Relaxed structures from a DFT study of B at the coincidence interface of Rh(111) with TiN(001)

They can include metastable forms and reference structures, such as a clean host or a free molecule. Learned potentials proposed many of the starting structures, and made any amorphous part.

A slab (BN44Rh95Ti44), relaxed in r2SCAN with the first 38 atoms held:
184
Lattice="-2.6874 9.3093 0 -10.7495 0 0 0 0 32.61" pbc="T T F"
N -4.193 0.887 12.735
N -5.904 3.469 12.844
N -7.606 6.022 12.847
N -11.761 6.814 12.827
N -0.064 0.025 12.911
Ti -2.164 0.435 12.9
Ti -6.222 1.343 12.895
N -8.317 1.757 12.895
N -1.761 2.547 12.899
Ti -3.831 2.932 12.887
Ti -7.936 3.831 12.899
N -10.029 4.297 12.882
N -3.457 5.067 12.876
Ti -5.543 5.539 12.877
Ti -9.648 6.369 12.945
Ti -3.11 7.27 12.93
N -5.158 7.612 12.86
Ti -7.256 8.15 12.896
N -9.307 8.539 12.862
Ti -10.439 2.173 12.973
Ti -1.404 4.754 12.988
Ti -11.348 8.917 12.976
Rh -7.676 2.021 15.012
Rh -2.211 2.111 14.989
Rh -6.253 4.283 15.011
Rh -3.568 4.478 14.965
Rh -7.611 6.613 14.961
Rh -4.902 6.829 14.988
Rh -8.946 8.991 14.985
Rh -3.489 9.085 15.049
Rh -9.053 4.38 15.123
Rh -4.891 2.052 15.178
Rh -2.175 6.724 15.238
Rh -6.227 9.084 15.172
Rh -10.323 6.718 15.317
Rh -10.283 2.064 15.375
Rh -11.627 4.394 15.357
Rh -11.631 9.037 15.354
N -2.106 0.466 6.51
N -6.268 1.318 6.505
N -10.417 2.161 6.524
N -3.818 3.008 6.507
N -7.977 3.856 6.516
N -1.376 4.698 6.519
N -5.529 5.545 6.509
N -9.686 6.393 6.515
N -3.085 7.236 6.518
N -7.241 8.084 6.501
N -11.396 8.932 6.517
Ti -0.032 0.046 6.689
Ti -4.185 0.891 6.657
Ti -8.344 1.738 6.686
Ti -1.737 2.585 6.685
Ti -5.9 3.433 6.671
Ti -10.052 4.276 6.686
Ti -3.448 5.12 6.681
Ti -7.612 5.971 6.677
Ti -11.761 6.815 6.679
Ti -5.159 7.658 6.674
Ti -9.324 8.509 6.676
N -4.187 0.891 8.623
N -5.896 3.43 8.644
N -5.163 7.662 8.65
N -0.032 0.045 8.668
Ti -2.11 0.463 8.67
Ti -6.264 1.319 8.665
N -8.343 1.737 8.664
Ti -10.416 2.161 8.694
N -1.741 2.583 8.665
Ti -3.819 3.006 8.666
Ti -7.976 3.856 8.678
N -10.052 4.276 8.664
Ti -1.374 4.699 8.682
N -3.451 5.123 8.662
Ti -5.529 5.547 8.669
N -7.609 5.969 8.653
Ti -9.687 6.393 8.678
N -11.759 6.815 8.655
Ti -3.084 7.235 8.68
Ti -7.24 8.087 8.661
N -9.321 8.508 8.651
Ti -11.398 8.932 8.684
Ti -4.185 0.886 10.699
Ti -5.901 3.45 10.719
Ti -7.619 5.996 10.734
Ti -5.155 7.638 10.73
Ti -9.326 8.521 10.732
Ti -0.033 0.042 10.761
N -2.105 0.458 10.8
N -6.27 1.323 10.791
Ti -8.345 1.738 10.752
N -10.417 2.158 10.837
Ti -1.737 2.578 10.755
N -3.817 3.003 10.791
N -7.976 3.859 10.808
Ti -10.054 4.28 10.768
N -1.373 4.693 10.83
Ti -3.437 5.101 10.754
N -5.529 5.545 10.794
N -9.684 6.399 10.814
Ti -11.759 6.814 10.769
N -3.085 7.234 10.817
N -7.243 8.088 10.789
N -11.397 8.937 10.826
Rh -6.307 1.257 17.309
Rh -3.592 1.293 17.344
Rh -7.64 3.595 17.306
Rh -4.934 3.611 17.322
Rh -6.278 5.914 17.259
Rh -3.608 5.964 17.316
Rh -7.637 8.238 17.299
Rh -4.931 8.282 17.336
Rh -0.924 1.274 17.415
Rh -2.278 3.616 17.377
Rh -8.958 5.932 17.388
Rh -8.946 1.291 17.495
Rh -10.295 3.606 17.503
Rh -11.651 5.929 17.501
Rh -13.005 8.255 17.453
Rh -10.293 8.273 17.464
Rh -4.936 0.497 19.526
Rh -6.278 2.832 19.521
Rh -3.608 2.834 19.54
Rh -7.608 5.155 19.528
Rh -4.942 5.159 19.502
Rh -6.281 7.473 19.505
Rh -10.323 0.503 19.6
Rh -7.603 0.504 19.603
Rh -2.267 0.506 19.551
Rh -8.947 2.838 19.627
Rh -0.926 2.833 19.593
Rh -10.297 5.16 19.618
Rh -2.277 5.16 19.582
Rh -11.653 7.484 19.616
Rh -8.946 7.478 19.577
Rh -3.618 7.488 19.56
Rh -4.949 6.707 21.748
Rh -6.279 9.04 21.734
Rh -7.614 2.047 21.794
Rh -4.941 2.042 21.764
Rh -10.317 2.058 21.795
Rh -2.262 2.052 21.765
Rh -11.659 4.385 21.778
Rh -8.954 4.381 21.782
Rh -6.28 4.373 21.758
Rh -3.61 4.383 21.756
Rh -10.301 6.713 21.797
Rh -7.619 6.703 21.769
Rh -2.253 6.711 21.777
Rh -8.959 9.03 21.769
Rh -3.601 9.027 21.777
Rh -11.663 9.055 21.774
Rh -3.595 1.274 23.939
Rh -0.914 1.272 23.946
Rh -10.313 3.612 23.947
Rh -4.939 3.592 23.95
Rh -2.256 3.605 23.933
Rh -3.605 5.931 23.934
Rh -12.997 8.262 23.946
Rh -4.953 8.257 23.939
Rh -8.971 1.283 23.966
Rh -6.275 1.268 23.961
Rh -7.62 3.597 23.964
Rh -11.658 5.925 23.96
Rh -8.96 5.934 24.004
Rh -6.282 5.921 23.952
Rh -10.321 8.217 23.986
Rh -7.612 8.211 23.976
B -8.964 8.492 25.515
Rh -10.313 0.503 26.102
Rh -2.254 0.512 26.093
Rh -6.281 2.837 26.128
Rh -3.585 2.846 26.094
Rh -0.909 2.842 26.099
Rh -8.983 2.868 26.108
Rh -10.337 5.142 26.095
Rh -7.603 5.136 26.1
Rh -4.934 5.145 26.107
Rh -2.26 5.149 26.102
Rh -11.71 7.463 26.11
Rh -6.237 7.453 26.111
Rh -3.599 7.483 26.101
Rh -7.674 0.516 26.177
Rh -4.885 0.519 26.175

A slab (N44Rh95Ti44), relaxed in r2SCAN with the first 38 atoms held:
183
Lattice="-2.6874 9.3093 0 -10.7495 0 0 0 0 32.61" pbc="T T F"
N -4.194 0.887 12.735
N -5.904 3.469 12.844
N -7.606 6.022 12.848
N -11.76 6.814 12.827
N -0.064 0.025 12.911
Ti -2.164 0.435 12.9
Ti -6.222 1.344 12.895
N -8.317 1.757 12.895
N -1.761 2.547 12.899
Ti -3.83 2.932 12.887
Ti -7.936 3.831 12.899
N -10.029 4.297 12.882
N -3.457 5.067 12.876
Ti -5.543 5.54 12.877
Ti -9.648 6.369 12.945
Ti -3.11 7.27 12.93
N -5.158 7.613 12.86
Ti -7.256 8.15 12.896
N -9.307 8.539 12.862
Ti -10.439 2.174 12.973
Ti -1.404 4.754 12.988
Ti -11.348 8.917 12.976
Rh -7.676 2.022 15.012
Rh -2.21 2.111 14.989
Rh -6.253 4.283 15.011
Rh -3.568 4.478 14.964
Rh -7.611 6.614 14.962
Rh -4.902 6.83 14.988
Rh -8.945 8.991 14.985
Rh -3.489 9.085 15.049
Rh -9.053 4.381 15.123
Rh -4.891 2.052 15.178
Rh -2.175 6.724 15.238
Rh -6.227 9.085 15.172
Rh -10.323 6.718 15.317
Rh -10.283 2.065 15.376
Rh -11.627 4.394 15.357
Rh -11.631 9.037 15.354
N -2.106 0.466 6.51
N -6.268 1.318 6.505
N -10.417 2.161 6.524
N -3.818 3.008 6.507
N -7.977 3.856 6.516
N -1.376 4.698 6.519
N -5.529 5.545 6.509
N -9.686 6.393 6.515
N -3.086 7.236 6.518
N -7.241 8.084 6.502
N -11.396 8.932 6.517
Ti -0.032 0.046 6.689
Ti -4.185 0.891 6.657
Ti -8.344 1.738 6.686
Ti -1.737 2.585 6.686
Ti -5.9 3.433 6.672
Ti -10.051 4.276 6.686
Ti -3.448 5.12 6.682
Ti -7.612 5.971 6.677
Ti -11.762 6.814 6.68
Ti -5.159 7.658 6.674
Ti -9.324 8.509 6.676
N -4.187 0.891 8.623
N -5.896 3.43 8.644
N -5.163 7.662 8.65
N -0.032 0.045 8.669
Ti -2.11 0.463 8.67
Ti -6.264 1.319 8.665
N -8.343 1.737 8.664
Ti -10.416 2.161 8.694
N -1.741 2.583 8.665
Ti -3.819 3.006 8.666
Ti -7.976 3.855 8.678
N -10.052 4.276 8.664
Ti -1.374 4.699 8.682
N -3.451 5.123 8.663
Ti -5.529 5.547 8.67
N -7.609 5.969 8.654
Ti -9.688 6.393 8.678
N -11.759 6.815 8.655
Ti -3.084 7.234 8.68
Ti -7.24 8.087 8.661
N -9.321 8.508 8.651
Ti -11.398 8.932 8.684
Ti -4.186 0.886 10.699
Ti -5.902 3.45 10.719
Ti -7.619 5.996 10.734
Ti -5.155 7.638 10.73
Ti -9.326 8.521 10.732
Ti -0.033 0.042 10.761
N -2.106 0.458 10.8
N -6.27 1.323 10.791
Ti -8.345 1.738 10.751
N -10.417 2.158 10.837
Ti -1.737 2.578 10.754
N -3.818 3.003 10.791
N -7.976 3.858 10.809
Ti -10.055 4.28 10.768
N -1.373 4.693 10.83
Ti -3.437 5.101 10.754
N -5.529 5.545 10.795
N -9.684 6.398 10.814
Ti -11.759 6.814 10.769
N -3.085 7.234 10.817
N -7.243 8.088 10.789
N -11.397 8.936 10.826
Rh -6.307 1.257 17.307
Rh -3.59 1.292 17.345
Rh -7.639 3.595 17.306
Rh -4.933 3.612 17.321
Rh -6.276 5.914 17.258
Rh -3.606 5.964 17.316
Rh -7.636 8.238 17.298
Rh -4.929 8.282 17.337
Rh -0.923 1.273 17.417
Rh -2.278 3.615 17.377
Rh -8.957 5.931 17.385
Rh -8.948 1.291 17.495
Rh -10.293 3.607 17.502
Rh -11.651 5.929 17.499
Rh -13.004 8.256 17.454
Rh -10.292 8.272 17.461
Rh -4.937 0.496 19.523
Rh -6.277 2.83 19.518
Rh -3.606 2.832 19.536
Rh -7.607 5.156 19.524
Rh -4.94 5.159 19.5
Rh -6.28 7.474 19.503
Rh -10.316 0.498 19.61
Rh -7.601 0.502 19.6
Rh -2.27 0.502 19.561
Rh -8.949 2.837 19.623
Rh -0.926 2.829 19.59
Rh -10.296 5.159 19.616
Rh -2.275 5.158 19.581
Rh -11.65 7.483 19.615
Rh -8.945 7.479 19.575
Rh -3.616 7.487 19.56
Rh -4.947 6.706 21.746
Rh -6.286 9.029 21.747
Rh -4.942 2.046 21.753
Rh -10.311 2.059 21.795
Rh -7.612 2.053 21.783
Rh -2.262 2.051 21.765
Rh -11.655 4.384 21.776
Rh -8.952 4.384 21.78
Rh -6.28 4.376 21.755
Rh -3.608 4.382 21.754
Rh -10.299 6.712 21.792
Rh -7.618 6.704 21.765
Rh -2.25 6.708 21.776
Rh -11.652 9.041 21.787
Rh -8.959 9.025 21.779
Rh -3.598 9.027 21.778
Rh -3.599 1.269 23.928
Rh -0.913 1.274 23.938
Rh -10.306 3.614 23.945
Rh -7.619 3.605 23.949
Rh -4.94 3.599 23.938
Rh -2.254 3.608 23.932
Rh -6.29 5.936 23.942
Rh -3.601 5.931 23.933
Rh -12.995 8.26 23.944
Rh -4.951 8.26 23.934
Rh -8.964 1.276 23.953
Rh -6.274 1.252 23.953
Rh -11.644 5.937 23.955
Rh -8.959 5.967 24.003
Rh -10.28 8.24 24.003
Rh -7.647 8.237 23.992
Rh -10.317 0.504 26.094
Rh -7.639 0.512 26.082
Rh -4.925 0.517 26.078
Rh -2.256 0.512 26.087
Rh -8.965 2.832 26.101
Rh -6.283 2.823 26.108
Rh -3.601 2.816 26.088
Rh -0.908 2.837 26.093
Rh -10.326 5.134 26.081
Rh -7.608 5.136 26.083
Rh -4.938 5.148 26.097
Rh -2.257 5.141 26.093
Rh -11.687 7.485 26.082
Rh -6.251 7.471 26.08
Rh -3.598 7.481 26.094

A slab (BN44Rh96Ti44), relaxed in r2SCAN with the first 38 atoms held:
185
Lattice="-2.6874 9.3093 0 -10.7495 0 0 0 0 32.61" pbc="T T F"
N -4.193 0.887 12.735
N -5.904 3.469 12.844
N -7.606 6.022 12.847
N -11.761 6.814 12.827
N -0.064 0.025 12.911
Ti -2.164 0.435 12.9
Ti -6.222 1.343 12.895
N -8.317 1.757 12.895
N -1.761 2.547 12.899
Ti -3.831 2.932 12.887
Ti -7.936 3.831 12.899
N -10.029 4.297 12.882
N -3.457 5.067 12.876
Ti -5.543 5.539 12.877
Ti -9.648 6.369 12.945
Ti -3.11 7.27 12.93
N -5.158 7.612 12.86
Ti -7.256 8.15 12.896
N -9.307 8.539 12.862
Ti -10.439 2.173 12.973
Ti -1.404 4.754 12.988
Ti -11.348 8.917 12.976
Rh -7.676 2.021 15.012
Rh -2.211 2.111 14.989
Rh -6.253 4.283 15.011
Rh -3.568 4.478 14.965
Rh -7.611 6.613 14.961
Rh -4.902 6.829 14.988
Rh -8.946 8.991 14.985
Rh -3.489 9.085 15.049
Rh -9.053 4.38 15.123
Rh -4.891 2.052 15.178
Rh -2.175 6.724 15.238
Rh -6.227 9.084 15.172
Rh -10.323 6.718 15.317
Rh -10.283 2.064 15.375
Rh -11.627 4.394 15.357
Rh -11.631 9.037 15.354
B -1.382 4.681 5.279
N -2.11 0.465 6.504
N -6.263 1.315 6.512
N -10.406 2.145 6.546
N -3.832 2.994 6.531
N -7.973 3.85 6.51
N -5.532 5.55 6.504
N -9.673 6.405 6.538
N -3.095 7.251 6.538
N -7.246 8.087 6.508
N -11.392 8.934 6.512
Ti -1.742 2.47 6.63
Ti -9.954 4.234 6.624
N -1.376 4.701 6.638
Ti -3.549 5.162 6.621
Ti -11.754 6.929 6.63
Ti -0.031 0.045 6.698
Ti -4.207 0.886 6.663
Ti -8.344 1.708 6.692
Ti -5.914 3.403 6.672
Ti -7.597 6 6.677
Ti -5.159 7.688 6.679
Ti -9.303 8.513 6.682
N -4.189 0.893 8.628
N -5.895 3.427 8.646
Ti -1.373 4.699 8.622
N -11.759 6.823 8.648
N -0.032 0.044 8.674
Ti -2.116 0.467 8.679
Ti -6.261 1.324 8.678
N -8.342 1.738 8.669
Ti -10.42 2.179 8.7
N -1.741 2.576 8.658
Ti -3.804 3.024 8.656
Ti -7.972 3.863 8.678
N -10.044 4.272 8.654
N -3.46 5.127 8.654
Ti -5.536 5.541 8.669
N -7.611 5.971 8.655
Ti -9.701 6.374 8.666
Ti -3.08 7.217 8.684
N -5.164 7.662 8.654
Ti -7.243 8.081 8.673
N -9.318 8.507 8.656
Ti -11.392 8.928 8.694
Ti -4.184 0.884 10.701
Ti -5.901 3.448 10.721
Ti -7.618 5.998 10.734
Ti -5.153 7.638 10.73
Ti -9.326 8.522 10.735
Ti -0.033 0.042 10.762
N -2.105 0.462 10.8
N -6.269 1.323 10.796
Ti -8.347 1.738 10.751
N -10.417 2.157 10.838
Ti -1.737 2.579 10.762
N -3.816 3.003 10.789
N -7.979 3.86 10.806
Ti -10.056 4.279 10.78
N -1.373 4.692 10.823
Ti -3.438 5.102 10.766
N -5.525 5.543 10.792
N -9.685 6.399 10.812
Ti -11.76 6.817 10.775
N -3.085 7.235 10.818
N -7.243 8.088 10.794
N -11.398 8.933 10.828
Rh -6.306 1.255 17.31
Rh -3.593 1.29 17.346
Rh -7.64 3.593 17.308
Rh -4.934 3.61 17.322
Rh -6.277 5.912 17.261
Rh -3.607 5.963 17.317
Rh -7.635 8.236 17.3
Rh -4.932 8.282 17.337
Rh -0.927 1.276 17.405
Rh -2.278 3.615 17.378
Rh -8.958 5.929 17.388
Rh -8.948 1.286 17.49
Rh -10.296 3.605 17.501
Rh -11.651 5.928 17.502
Rh -13.006 8.255 17.453
Rh -10.293 8.271 17.463
Rh -4.935 0.496 19.528
Rh -6.277 2.83 19.523
Rh -3.606 2.831 19.539
Rh -7.607 5.153 19.528
Rh -4.94 5.157 19.503
Rh -6.279 7.474 19.508
Rh -10.322 0.501 19.601
Rh -7.604 0.502 19.602
Rh -2.266 0.504 19.553
Rh -8.947 2.831 19.614
Rh -0.925 2.829 19.593
Rh -10.296 5.156 19.618
Rh -2.276 5.158 19.584
Rh -11.654 7.484 19.617
Rh -8.945 7.478 19.571
Rh -3.617 7.486 19.562
Rh -4.939 2.046 21.759
Rh -2.26 2.049 21.763
Rh -10.311 2.057 21.788
Rh -7.613 2.054 21.783
Rh -11.657 4.381 21.784
Rh -8.953 4.382 21.784
Rh -6.275 4.373 21.76
Rh -3.605 4.378 21.758
Rh -10.303 6.71 21.791
Rh -7.613 6.7 21.763
Rh -4.943 6.703 21.751
Rh -2.253 6.706 21.78
Rh -11.652 9.04 21.793
Rh -8.958 9.03 21.776
Rh -6.284 9.027 21.755
Rh -3.599 9.03 21.773
Rh -3.596 1.27 23.943
Rh -0.91 1.275 23.945
Rh -4.936 3.598 23.948
Rh -2.255 3.601 23.944
Rh -6.276 5.925 23.947
Rh -3.599 5.927 23.943
Rh -4.941 8.252 23.944
Rh -8.964 1.28 23.963
Rh -6.274 1.272 23.958
Rh -10.309 3.607 23.957
Rh -7.615 3.603 23.961
Rh -11.655 5.932 23.958
Rh -8.959 5.931 23.961
Rh -13.001 8.258 23.953
Rh -10.306 8.261 23.963
Rh -7.619 8.252 23.952
Rh -10.313 0.501 26.104
Rh -7.621 0.501 26.113
Rh -4.932 0.492 26.109
Rh -2.25 0.495 26.098
Rh -8.966 2.831 26.111
Rh -6.277 2.821 26.112
Rh -3.593 2.819 26.099
Rh -0.907 2.827 26.1
Rh -4.935 5.147 26.104
Rh -10.311 5.157 26.108
Rh -7.62 5.151 26.113
Rh -2.251 5.153 26.1
Rh -11.656 7.483 26.108
Rh -8.964 7.481 26.113
Rh -6.276 7.473 26.106
Rh -3.595 7.478 26.1

A slab (BN44Rh96Ti44), relaxed in r2SCAN with the first 38 atoms held:
185
Lattice="-2.6874 9.3093 0 -10.7495 0 0 0 0 32.61" pbc="T T F"
N -4.193 0.887 12.735
N -5.904 3.469 12.844
N -7.606 6.022 12.847
N -11.761 6.814 12.827
N -0.064 0.025 12.911
Ti -2.164 0.435 12.9
Ti -6.222 1.343 12.895
N -8.317 1.757 12.895
N -1.761 2.547 12.899
Ti -3.831 2.932 12.887
Ti -7.936 3.831 12.899
N -10.029 4.297 12.882
N -3.457 5.067 12.876
Ti -5.543 5.539 12.877
Ti -9.648 6.369 12.945
Ti -3.11 7.27 12.93
N -5.158 7.612 12.86
Ti -7.256 8.15 12.896
N -9.307 8.539 12.862
Ti -10.439 2.173 12.973
Ti -1.404 4.754 12.988
Ti -11.348 8.917 12.976
Rh -7.676 2.021 15.012
Rh -2.211 2.111 14.989
Rh -6.253 4.283 15.011
Rh -3.568 4.478 14.965
Rh -7.611 6.613 14.961
Rh -4.902 6.829 14.988
Rh -8.946 8.991 14.985
Rh -3.489 9.085 15.049
Rh -9.053 4.38 15.123
Rh -4.891 2.052 15.178
Rh -2.175 6.724 15.238
Rh -6.227 9.084 15.172
Rh -10.323 6.718 15.317
Rh -10.283 2.064 15.375
Rh -11.627 4.394 15.357
Rh -11.631 9.037 15.354
N -2.106 0.466 6.51
N -6.268 1.318 6.505
N -10.417 2.161 6.524
N -3.818 3.008 6.507
N -7.977 3.856 6.516
N -1.376 4.698 6.519
N -5.529 5.545 6.509
N -9.686 6.393 6.515
N -3.086 7.236 6.518
N -7.241 8.084 6.502
N -11.396 8.932 6.517
Ti -0.032 0.046 6.689
Ti -4.186 0.891 6.657
Ti -8.344 1.738 6.686
Ti -1.737 2.585 6.685
Ti -5.9 3.433 6.671
Ti -10.052 4.276 6.686
Ti -3.448 5.12 6.682
Ti -7.612 5.971 6.677
Ti -11.761 6.815 6.68
Ti -5.159 7.658 6.674
Ti -9.324 8.509 6.676
N -4.187 0.892 8.623
N -5.896 3.43 8.644
N -5.164 7.662 8.65
N -0.032 0.045 8.669
Ti -2.11 0.463 8.67
Ti -6.264 1.319 8.665
N -8.343 1.737 8.664
Ti -10.416 2.161 8.695
N -1.741 2.583 8.665
Ti -3.819 3.006 8.666
Ti -7.976 3.856 8.678
N -10.052 4.276 8.664
Ti -1.374 4.699 8.682
N -3.451 5.123 8.663
Ti -5.529 5.547 8.67
N -7.609 5.969 8.654
Ti -9.688 6.393 8.678
N -11.76 6.815 8.655
Ti -3.084 7.235 8.68
Ti -7.241 8.087 8.661
N -9.321 8.509 8.651
Ti -11.398 8.932 8.684
Ti -4.185 0.886 10.699
Ti -5.901 3.45 10.719
Ti -7.619 5.996 10.734
Ti -5.155 7.638 10.73
Ti -9.326 8.521 10.732
Ti -0.032 0.042 10.761
N -2.106 0.458 10.8
N -6.27 1.323 10.792
Ti -8.345 1.738 10.752
N -10.417 2.158 10.837
Ti -1.737 2.578 10.754
N -3.818 3.003 10.791
N -7.976 3.859 10.808
Ti -10.054 4.28 10.769
N -1.373 4.693 10.83
Ti -3.437 5.101 10.754
N -5.529 5.545 10.795
N -9.684 6.399 10.814
Ti -11.759 6.814 10.769
N -3.085 7.234 10.817
N -7.243 8.088 10.789
N -11.397 8.936 10.827
Rh -6.307 1.254 17.31
Rh -3.594 1.29 17.346
Rh -7.643 3.594 17.308
Rh -4.935 3.611 17.321
Rh -6.279 5.914 17.263
Rh -3.608 5.965 17.317
Rh -7.638 8.237 17.301
Rh -4.933 8.283 17.338
Rh -0.928 1.277 17.406
Rh -2.28 3.617 17.376
Rh -8.959 5.93 17.389
Rh -8.95 1.286 17.492
Rh -10.297 3.606 17.502
Rh -11.651 5.93 17.502
Rh -13.006 8.256 17.454
Rh -10.294 8.271 17.465
Rh -4.939 0.498 19.53
Rh -6.282 2.83 19.519
Rh -3.609 2.831 19.535
Rh -7.61 5.152 19.53
Rh -4.944 5.159 19.499
Rh -6.282 7.477 19.512
Rh -10.324 0.502 19.604
Rh -7.607 0.503 19.605
Rh -2.267 0.505 19.556
Rh -8.95 2.83 19.616
Rh -0.926 2.829 19.591
Rh -10.298 5.155 19.62
Rh -2.277 5.159 19.58
Rh -11.656 7.486 19.62
Rh -8.947 7.478 19.576
Rh -3.62 7.489 19.559
Rh -3.61 4.379 21.737
Rh -4.957 6.704 21.743
Rh -4.939 2.038 21.751
Rh -2.269 2.039 21.755
Rh -10.315 2.058 21.79
Rh -7.617 2.056 21.785
Rh -11.656 4.392 21.777
Rh -8.958 4.382 21.786
Rh -6.285 4.384 21.753
Rh -10.306 6.712 21.799
Rh -7.621 6.701 21.772
Rh -2.245 6.707 21.773
Rh -11.656 9.044 21.794
Rh -8.964 9.029 21.779
Rh -6.289 9.028 21.762
Rh -3.601 9.028 21.775
Rh -5 3.566 23.908
Rh -2.202 3.565 23.908
Rh -3.603 5.995 23.905
Rh -8.97 1.282 23.962
Rh -6.28 1.271 23.969
Rh -3.601 1.264 23.964
Rh -0.915 1.27 23.954
Rh -10.312 3.608 23.967
Rh -7.624 3.606 23.972
Rh -11.656 5.932 23.983
Rh -8.965 5.935 23.966
Rh -6.286 5.928 23.97
Rh -12.999 8.258 23.962
Rh -10.31 8.265 23.962
Rh -7.629 8.252 23.954
Rh -4.95 8.25 23.958
B -3.598 4.38 25.204
Rh -10.306 0.502 26.114
Rh -7.63 0.499 26.124
Rh -4.963 0.475 26.118
Rh -2.236 0.482 26.105
Rh -8.969 2.825 26.121
Rh -6.305 2.816 26.139
Rh -0.885 2.811 26.127
Rh -10.292 5.148 26.119
Rh -7.65 5.15 26.124
Rh -11.648 7.508 26.113
Rh -8.972 7.488 26.12
Rh -6.294 7.492 26.113
Rh -3.596 7.501 26.131
Rh -3.598 2.694 26.304
Rh -5.046 5.212 26.318
Rh -2.143 5.215 26.313
